Relaxed structures: Cu4Al with Zn on 6 of 16 Cu sites and Sb on 1 of 4 Al sites

The cell and atoms relaxed within their starting symmetry. The learned potential PET-MAD chose the sites of any additives.

The crystal (Al3Cu10SbZn6), relaxed in r2SCAN:
20
Lattice="6.5711 0.172 -0.3518 0.1622 6.3844 -0.1626 -0.3147 -0.1582 6.5487" pbc="T T T"
Sb 0.187 0.631 0.016
Zn 5.51 4.612 0.08
Cu 1.489 2.821 0.996
Zn 2.952 0.629 1.152
Cu 5.048 1.927 1.23
Cu 1.186 5.2 1.595
Cu 3.616 4.021 1.679
Cu 5.137 6.092 2.313
Al 6.161 3.775 2.413
Zn 0.607 1.173 2.863
Al 2.868 5.811 3.332
Zn 4.027 1.861 3.436
Cu 2.02 3.399 3.579
Cu 0.499 5.493 4.124
Cu 4.529 4.244 4.241
Cu 1.777 1.147 5.034
Zn 0.249 3.221 5.307
Cu 4.02 0.191 5.522
Al 3.424 2.642 5.908
Zn 2.308 4.921 5.874
